Relaxed structures from a DFT study of an O vacancy near the interface of SiO2 on GaN(1-100)

They can include metastable forms and reference structures, such as a clean host or a free molecule. Learned potentials proposed many of the starting structures, and made any amorphous part.

A periodic cell (Ga160H8N160O139Si70, charge +1, net moment 1 μB), relaxed in HSE06:
537
Lattice="12.7344 10.3688 0 -12.7344 10.3688 0 -0.7418 0.9081 25.2844" pbc="T T T"
N -1.833 4.712 0.426
N -1.847 15.064 0.415
Ga -1.826 2.733 0.601
N 4.573 4.831 0.627
Ga 1.392 8.036 0.62
N -1.882 9.894 0.643
N -11.272 10.047 0.608
N 1.466 10.024 0.603
Ga -1.832 13.094 0.604
N 4.576 15.204 0.619
Ga -1.803 18.296 0.644
Ga 1.394 18.423 0.604
Ga 1.404 2.804 0.71
N -5.016 4.611 0.703
N 1.396 4.753 0.687
Ga -1.803 7.941 0.672
Ga -4.996 8.01 0.71
Ga 7.738 8.011 0.7
N 10.852 9.886 0.658
Ga 1.405 13.152 0.679
N -5.027 14.975 0.699
N 1.395 15.108 0.663
Ga 4.552 8.049 0.803
Ga -8.182 8.055 0.81
N -8.112 10.011 0.836
N 4.624 10.005 0.826
Ga -8.141 13.245 0.815
Ga 4.595 13.242 0.799
N -5.038 9.978 0.916
N 7.7 9.98 0.906
Ga 7.734 13.063 0.945
Ga -5.003 13.06 0.952
Ga -0.217 0.241 1.507
Ga -0.25 5.427 1.488
Ga -0.211 10.604 1.499
Ga -3.398 15.728 1.548
Ga -0.251 15.788 1.467
N -0.225 2.191 1.583
Ga -3.392 5.363 1.554
Ga 2.971 5.478 1.604
N -3.392 7.312 1.636
N -0.187 7.378 1.601
N -0.222 12.553 1.571
Ga 2.967 15.844 1.589
N -3.39 17.675 1.623
N -0.183 17.743 1.577
Ga -6.564 5.42 1.654
Ga 6.166 5.422 1.658
N -6.578 7.364 1.69
N 2.924 7.418 1.677
N 6.158 7.363 1.687
Ga -3.386 10.579 1.729
Ga 2.99 10.645 1.692
Ga 9.346 10.579 1.728
Ga -9.748 10.652 1.702
N -3.332 12.523 1.732
N 9.406 12.525 1.726
N -9.75 12.602 1.695
N 2.983 12.597 1.678
N 2.918 17.789 1.666
Ga -6.587 10.633 1.847
Ga 6.148 10.632 1.836
N -6.621 12.571 1.841
N 6.113 12.572 1.831
N -0.231 15.153 3.344
Ga -0.225 2.823 3.425
N -3.384 4.773 3.422
N -0.228 4.786 3.36
N 2.974 4.809 3.442
Ga -0.201 8.007 3.435
N -0.206 9.971 3.376
Ga -0.222 13.189 3.413
N -3.388 15.141 3.418
N 2.972 15.177 3.428
Ga -0.204 18.373 3.419
N -0.207 20.338 3.378
Ga -3.362 2.819 3.523
Ga 2.969 2.853 3.514
Ga -9.794 8.021 3.5
Ga -6.576 7.995 3.528
Ga -3.383 7.969 3.475
Ga 2.944 8.023 3.507
Ga 6.159 7.996 3.526
Ga 9.351 7.968 3.465
N -3.381 9.927 3.528
N 9.351 9.926 3.527
N -9.769 9.979 3.503
N 2.967 9.98 3.499
Ga -3.363 13.188 3.527
Ga 2.968 13.219 3.499
N -6.582 15.168 3.496
N 6.154 15.166 3.492
N -6.586 9.945 3.616
N 6.149 9.946 3.609
Ga -6.585 13.218 3.615
Ga 6.15 13.216 3.606
Ga 1.354 5.428 4.348
Ga -1.789 15.785 4.344
Ga 1.352 15.794 4.335
N -1.773 2.178 4.414
N 1.357 2.204 4.384
Ga -4.965 5.418 4.392
Ga -1.788 5.418 4.354
Ga 4.549 5.441 4.408
N -8.197 7.384 4.422
N -4.971 7.363 4.422
N -1.776 7.368 4.394
N 1.359 7.379 4.417
N 4.542 7.386 4.428
N 7.764 7.364 4.42
Ga -11.383 10.616 4.374
Ga -1.769 10.591 4.383
Ga 1.355 10.616 4.372
Ga 10.962 10.588 4.383
N -1.771 12.548 4.41
N 1.358 12.573 4.375
N 7.775 12.553 4.446
Ga -4.966 15.788 4.393
Ga 4.547 15.807 4.398
N -1.777 17.735 4.384
N 1.354 17.746 4.407
Ga -8.195 10.613 4.462
Ga -4.963 10.594 4.457
Ga 4.541 10.613 4.458
Ga 7.77 10.593 4.455
N -8.196 12.568 4.463
N -4.959 12.553 4.451
N 4.537 12.568 4.454
Ga -1.793 2.827 6.24
Ga 1.362 2.834 6.223
N -4.97 4.782 6.232
N -1.796 4.783 6.204
N 1.365 4.79 6.199
N 4.56 4.794 6.244
Ga -1.777 8.006 6.237
N -11.368 9.971 6.213
N -1.781 9.961 6.224
N 1.369 9.972 6.213
N 10.95 9.96 6.223
Ga -1.792 13.196 6.236
Ga 1.364 13.202 6.215
N -4.973 15.152 6.234
N -1.798 15.153 6.197
N 1.363 15.159 6.187
N 4.559 15.162 6.235
Ga -1.78 18.374 6.23
Ga 1.368 18.384 6.245
Ga -8.189 8.014 6.264
Ga -4.975 8.006 6.259
Ga 1.372 8.016 6.254
Ga 4.547 8.015 6.27
Ga 7.759 8.007 6.258
N -8.19 9.965 6.276
N -4.974 9.958 6.277
N 4.546 9.966 6.274
N 7.759 9.958 6.276
Ga -8.181 13.209 6.278
Ga -4.967 13.198 6.273
Ga 4.553 13.207 6.27
Ga 7.768 13.196 6.27
Ga 2.953 5.431 7.144
N -9.784 12.563 7.149
N 2.951 12.562 7.142
Ga -0.218 15.793 7.143
Ga 2.951 15.799 7.13
Ga 6.166 15.792 7.147
N -0.215 2.19 7.158
Ga -3.376 5.417 7.155
Ga -0.216 5.425 7.152
N -6.587 7.374 7.162
N -3.368 7.37 7.157
N -0.198 7.377 7.206
N 2.954 7.383 7.205
N 6.15 7.375 7.169
Ga -9.788 10.608 7.16
Ga -6.583 10.605 7.16
Ga -3.369 10.602 7.156
Ga -0.204 10.603 7.156
Ga 2.949 10.607 7.162
Ga 6.151 10.604 7.162
Ga 9.363 10.601 7.158
N -6.571 12.562 7.166
N -3.376 12.559 7.181
N -0.213 12.559 7.153
N 6.163 12.561 7.161
N 9.357 12.558 7.183
Ga -6.569 15.794 7.155
Ga -3.377 15.787 7.153
N -3.369 17.739 7.156
N -0.201 17.745 7.199
N 2.95 17.751 7.194
Ga -0.208 20.972 7.156
Ga -0.224 2.835 8.982
N -3.378 4.781 8.998
N -0.22 4.793 8.997
N 2.957 4.795 8.978
Ga -6.59 8.013 8.997
Ga -3.362 8.013 8.985
Ga 6.144 8.012 9.007
N -9.781 9.969 8.988
N -6.589 9.963 8.981
N -3.379 9.969 8.987
N -0.204 9.964 8.989
N 2.957 9.968 8.991
N 6.146 9.962 8.984
N 9.353 9.969 8.99
Ga -9.775 13.205 8.969
Ga -6.568 13.207 8.992
Ga -3.39 13.201 9.018
Ga -0.222 13.203 8.976
Ga 2.963 13.202 8.963
Ga 6.168 13.205 8.988
Ga 9.344 13.199 9.02
N -6.563 15.16 8.996
N -3.382 15.151 8.998
N -0.223 15.161 8.988
N 2.955 15.161 8.963
N 6.173 15.159 8.987
Ga -3.365 18.382 8.987
Ga 2.954 18.393 9.047
N -0.208 20.332 8.988
Ga -0.18 8.015 9.057
Ga 2.957 8.023 9.06
Ga -0.184 18.384 9.05
N -1.8 2.199 9.942
N 1.369 2.179 9.863
Ga -4.964 5.403 9.931
Ga 4.561 5.438 9.882
Ga 1.371 5.455 9.911
N -4.97 7.356 9.855
N 7.765 7.356 9.864
Ga -11.36 10.582 9.929
Ga -8.185 10.594 9.898
Ga -4.995 10.621 9.867
Ga -1.787 10.608 9.905
Ga 1.38 10.58 9.933
Ga 4.552 10.591 9.906
Ga 7.738 10.619 9.875
Ga 10.944 10.607 9.908
N 1.371 12.546 9.855
N -8.169 12.554 9.866
N -4.992 12.577 9.949
N -1.798 12.569 9.937
N 4.568 12.552 9.861
N 7.742 12.576 9.949
Ga -4.965 15.772 9.939
Ga 1.371 15.823 9.895
Ga 4.56 15.806 9.863
Ga -1.806 5.411 9.955
N -8.185 7.388 9.965
N -1.781 7.366 9.953
N 4.551 7.388 9.983
Ga -1.808 15.781 9.95
N -1.783 17.734 9.951
N 1.4 7.4 10.082
N 1.398 17.768 10.069
Ga 1.376 2.873 11.638
Ga -4.96 8.031 11.636
Ga 7.77 8.027 11.649
Ga 1.383 13.241 11.627
N 1.362 4.836 11.723
N 4.567 4.8 11.689
N -8.206 9.959 11.718
N -5.012 9.975 11.665
N -1.786 9.955 11.72
N 4.533 9.957 11.727
N 7.721 9.973 11.675
N 10.946 9.952 11.724
Ga -8.181 13.214 11.663
Ga 4.561 13.213 11.658
N 1.365 15.204 11.705
N 4.566 15.171 11.667
Ga -1.793 2.848 11.778
N -4.944 4.775 11.794
N -1.831 4.798 11.813
Ga -8.156 8.025 11.82
Ga -1.778 8.006 11.773
Ga 4.577 8.021 11.846
N -11.356 9.936 11.752
N 1.385 9.936 11.759
Ga -5.018 13.198 11.808
Ga -1.792 13.219 11.771
Ga 7.718 13.2 11.808
N -4.947 15.14 11.802
N -1.832 15.167 11.81
Ga -1.783 18.373 11.771
Ga 1.41 8.017 12.014
Ga 1.405 18.387 11.994
N -9.783 12.601 12.521
N 2.957 12.6 12.51
N -0.161 2.151 12.615
N -6.486 7.333 12.598
N 6.249 7.322 12.615
N -3.417 7.419 12.647
Ga -6.6 10.539 12.648
Ga -3.409 10.58 12.583
Ga 9.323 10.579 12.591
N -3.393 12.513 12.634
N -0.16 12.525 12.606
N 9.339 12.512 12.638
Ga 6.149 15.743 12.64
Ga 2.988 15.778 12.635
Ga 2.985 5.411 12.657
Ga 6.134 10.542 12.665
Ga -9.779 10.619 12.7
Ga -0.203 10.553 12.686
Ga 2.963 10.618 12.713
N -6.643 12.5 12.719
N 6.098 12.508 12.722
Ga -6.584 15.732 12.668
Ga -0.208 15.75 12.73
N -3.416 17.781 12.655
Ga -0.206 20.917 12.69
Ga -3.397 5.437 12.823
Ga -0.214 5.377 12.75
Ga -3.398 15.8 12.825
N -0.244 7.332 12.914
N -0.241 17.7 12.902
N 3.1 7.37 13.104
N 3.102 17.745 13.07
H -3.361 12.784 13.617
H 9.364 12.784 13.62
Si 2.91 13.238 14.149
O 2.906 14.823 14.142
Si 0.039 2.773 14.241
O 2.91 4.447 14.161
Si -6.364 7.969 14.238
Si -3.525 8.182 14.246
O -6.642 9.538 14.177
O 6.091 9.528 14.185
O -3.58 9.775 14.18
O 9.165 9.768 14.188
H -9.877 10.299 14.183
H 2.884 10.287 14.197
Si -9.836 13.232 14.162
Si 0.061 13.159 14.221
O -6.703 14.744 14.2
O -0.159 14.737 14.237
O 5.995 14.781 14.174
O -0.178 4.353 14.253
Si 6.368 7.959 14.256
O -0.252 9.633 14.265
Si -6.972 13.18 14.326
Si 5.765 13.212 14.322
Si -3.521 18.545 14.255
O -0.24 19.988 14.267
Si -0.599 8.094 14.512
Si -0.592 18.449 14.507
O -3.323 5.042 14.613
O -3.343 15.369 14.616
O 1.508 2.314 14.786
O -8.458 12.717 14.825
O 1.521 12.682 14.765
O 4.282 12.725 14.811
Si 3.627 17.871 14.825
O -7.536 7.097 14.933
O 5.202 7.069 14.945
Si 3.628 7.485 14.879
O -4.914 7.608 14.884
O 7.825 7.6 14.892
O -2.141 7.757 14.934
O -2.132 18.109 14.935
O -1.096 1.957 15.046
O -1.062 12.371 15.067
O -6.074 12.442 15.43
O 6.676 12.546 15.444
O -9.061 8.947 15.623
O 3.696 8.915 15.683
O 2.815 6.469 15.835
O 0.138 7.431 15.777
O 2.821 16.862 15.784
O 0.159 17.776 15.762
Si -3.405 4.73 16.187
Si -3.412 15.075 16.192
Si -1.401 2.307 16.586
O -2.343 3.587 16.613
Si -1.268 12.781 16.606
O -4.836 14.401 16.586
O 7.887 14.509 16.583
O -2.305 13.987 16.653
Si -5.356 12.912 16.772
Si 7.205 13.094 16.862
O -4.271 11.766 16.973
Si -8.895 9.187 17.217
O 0.003 2.648 17.292
O -3.171 5.909 17.274
Si 3.894 9.163 17.287
O 10.694 11.411 17.346
O 8.138 11.86 17.254
O 0.135 13.226 17.254
O -3.261 16.264 17.272
Si 0.055 7.632 17.392
O -1.762 11.486 17.437
Si 2.799 16.798 17.406
Si 0.078 17.914 17.38
Si 2.73 6.442 17.461
O 0.393 9.195 17.617
O -10.013 10.284 17.604
O 2.804 10.303 17.648
O 0.345 19.479 17.682
O 1.194 6.607 17.937
O -9.062 7.722 17.897
O 1.275 16.962 17.915
O 3.589 7.715 17.963
O 5.279 9.605 18.022
O -7.508 9.747 17.96
O 3.429 15.458 18.037
O 3.366 5.114 18.139
Si -3.213 11.436 18.118
O -6.252 12.914 18.136
O 6.169 13.359 18.061
O -1.318 7.366 18.186
Si 9.334 11.48 18.216
O -1.269 17.55 18.161
Si -11.312 9.941 18.517
Si 1.454 10.019 18.494
Si -2.667 6.595 18.636
Si -2.669 16.9 18.629
O -3.524 9.989 18.68
Si 0.423 2.438 18.828
Si 0.485 12.937 18.806
O 9.063 10.062 18.856
O 0.856 11.393 19.04
O 1.697 3.339 19.063
O -11.946 11.269 19.132
O -3.884 7.55 19.17
O 1.682 13.879 19.207
O -3.793 17.918 19.172
Si 3.075 4.041 19.31
O -3.303 12.548 19.294
O 9.461 12.657 19.32
O -8.513 13.246 19.309
Si 3.1 14.558 19.353
Si -7.159 9.974 19.517
Si -6.987 12.912 19.527
Si 5.612 9.869 19.612
Si 5.733 12.99 19.566
O 4.184 13.412 19.632
O 1.85 9.044 19.697
O -0.782 13.344 19.704
O 1.981 19.345 19.672
O -0.737 2.932 19.809
Si -4.114 9.008 19.79
O 5.949 11.427 19.83
O -2.304 5.685 19.946
Si 8.558 8.939 19.873
O -2.358 15.952 19.928
O -5.737 9.388 19.969
O 6.945 9.043 20.065
Si -2.123 2.428 20.448
Si -2.105 12.755 20.385
O 4.317 9.548 20.549
O -8.413 9.926 20.517
O 6.552 13.755 20.744
O 2.991 15.497 20.651
O 3.058 4.65 20.79
Si 2.926 8.751 20.843
O -6.309 13.595 20.806
O 3.358 7.207 20.879
Si -9.732 8.95 20.898
O -1.752 11.286 20.918
O 10.857 11.317 21.002
O -4.604 15.584 21.14
O 3.749 17.936 21.107
O -4.539 5.381 21.192
O 9.42 9.113 21.248
O -3.307 9.194 21.179
O -7.296 16.003 21.171
O 5.51 16.104 21.186
Si -2.941 5.135 21.341
Si -2.989 15.407 21.32
O -2.612 3.555 21.482
Si 3.853 5.84 21.515
O -2.64 13.829 21.454
Si 3.958 16.409 21.526
Si -6.054 15.05 21.577
Si 6.752 15.131 21.558
O -0.68 8.971 21.792
Si -1.982 9.947 21.787
O -0.663 19.409 21.765
Si -2.03 20.304 21.816
O -10.674 9.281 22.136
O 2.063 9.067 22.16
O -2.353 5.803 22.724
O -2.419 16.097 22.7
Si 0.589 9.251 22.806
Si 0.574 19.728 22.794
O 3.474 5.78 23.092
O 0.336 10.84 23.118
O -12.433 10.936 23.127
O 3.505 16.198 23.075
O -6.049 15.005 23.187
O 6.729 15.042 23.178
O 10.535 10.412 23.341
O -2.205 10.475 23.283
O -4.528 11.032 23.832
O 8.218 11.043 23.835
O 2.637 11.247 23.845
O -7.309 11.074 23.893
O 5.433 11.069 23.892
O -10.108 11.284 23.861
O -4.475 16.942 23.927
O -4.451 6.605 23.955
Si -2.845 6.482 24.122
O -7.091 6.81 24.12
O 5.621 6.787 24.096
Si -2.87 16.811 24.101
O 0.567 18.846 24.136
O 0.546 8.404 24.172
Si -5.819 5.852 24.261
Si -2.998 11.413 24.291
Si 9.747 11.403 24.305
Si 1.104 11.638 24.264
Si -11.638 11.69 24.283
Si -5.843 16.203 24.258
O -2.639 2.596 24.376
O 0.801 2.882 24.385
Si 4.033 6.606 24.362
O -2.303 7.948 24.384
O -2.669 12.977 24.37
O 0.785 13.198 24.363
Si 4.052 16.995 24.366
O -2.305 18.269 24.363
O -9.239 8.106 24.519
O 3.484 8.085 24.521
H -5.699 8.727 24.478
H 7.03 8.708 24.471
Si -8.702 11.676 24.52
Si 4.035 11.664 24.503
O 4.072 13.257 24.543
Si -5.875 11.525 24.563
Si 6.864 11.534 24.551
O -8.644 13.268 24.556
O -5.777 13.095 24.678
O 6.95 13.105 24.669
H 0.682 5.994 25.006
H 0.685 16.35 24.983
